Relaxed crystal structures

AsSI (P21/c), relaxed in r2SCAN+rVV10:
{"group": "P2_1/c", "cell": {"a": 8.663, "b": 4.21, "c": 13.431, "beta": 134.48}, "sites": [["As", "4e", -0.0029, 0.3486, 0.3531], ["S", "4e", 0.209, 0.0339, 0.8154], ["I", "4e", 0.311, 0.4877, 0.0811]]}

Cu3AsS4 (Pmn21), relaxed in r2SCAN+rVV10:
{"group": "Pmn2_1", "cell": {"a": 7.337, "b": 6.377, "c": 6.106}, "sites": [["As", "2a", 0, 0.1701, 0], ["Cu", "2a", 0, 0.8405, 0.502], ["Cu", "4b", 0.2492, 0.6719, 1.0073], ["S", "2a", 0, 0.173, 0.3669], ["S", "2a", 0, 0.8418, 0.8732], ["S", "4b", 0.2505, 0.662, 0.3766]]}

LaAsS (Pnma), relaxed in r2SCAN+rVV10:
{"group": "Pnma", "cell": {"a": 17.698, "b": 3.96, "c": 4.064}, "sites": [["La", "4c", 0.1463, 0.25, 0.7289], ["As", "4c", 0.0025, 0.25, 0.1981], ["S", "4c", 0.3142, 0.25, 0.7318]]}

Cd2AsI (I-42d), relaxed in r2SCAN+rVV10:
{"group": "I-42d", "cell": {"a": 6.416, "c": 12.927}, "sites": [["As", "4a", 0, 0, 0], ["I", "4b", 0, 0, 0.5], ["Cd", "8d", 0.1782, 0.25, 0.125]]}

Tl5S2I (I4/mcm), relaxed in r2SCAN+rVV10:
{"group": "I4/mcm", "cell": {"a": 8.456, "c": 13.658}, "sites": [["Tl", "4c", 0, 0, 0], ["Tl", "16l", 0.1433, 0.6433, 0.1342], ["S", "8h", 0.3365, 0.8365, 0], ["I", "4a", 0, 0, 0.25]]}

Tl3SI (P4mm), relaxed in r2SCAN:
{"group": "P4mm", "cell": {"a": 4.527, "c": 9.079}, "sites": [["S", "1a", 0, 0, 0], ["Tl", "1b", 0.5, 0.5, 0.0622], ["Tl", "1a", 0, 0, 0.3207], ["Tl", "1a", 0, 0, 0.7033], ["I", "1b", 0.5, 0.5, 0.4929]]}

Tl3SI (R3c), relaxed in r2SCAN+rVV10:
{"group": "R3c", "cell": {"a": 7.85, "c": 20.491}, "sites": [["S", "6a", 0, 0, 0], ["I", "6a", 0, 0, 0.2907], ["Tl", "18b", 0.4067, -0.0496, 0.2984]]}

Tl5S2I (P4/mbm), relaxed in r2SCAN+rVV10:
{"group": "P4/mbm", "cell": {"a": 8.395, "c": 7.24}, "sites": [["Tl", "2a", 0, 0, 0], ["Tl", "8k", 0.1432, 0.6432, 0.2527], ["S", "4g", 0.3365, 0.8365, 0], ["I", "2b", 0, 0, 0.5]]}

Tl5S2I (I4/mcm), relaxed in r2SCAN:
{"group": "I4/mcm", "cell": {"a": 8.536, "c": 14.062}, "sites": [["Tl", "4c", 0, 0, 0], ["Tl", "16l", 0.1437, 0.6437, 0.1307], ["S", "8h", 0.3356, 0.8356, 0], ["I", "4a", 0, 0, 0.25]]}
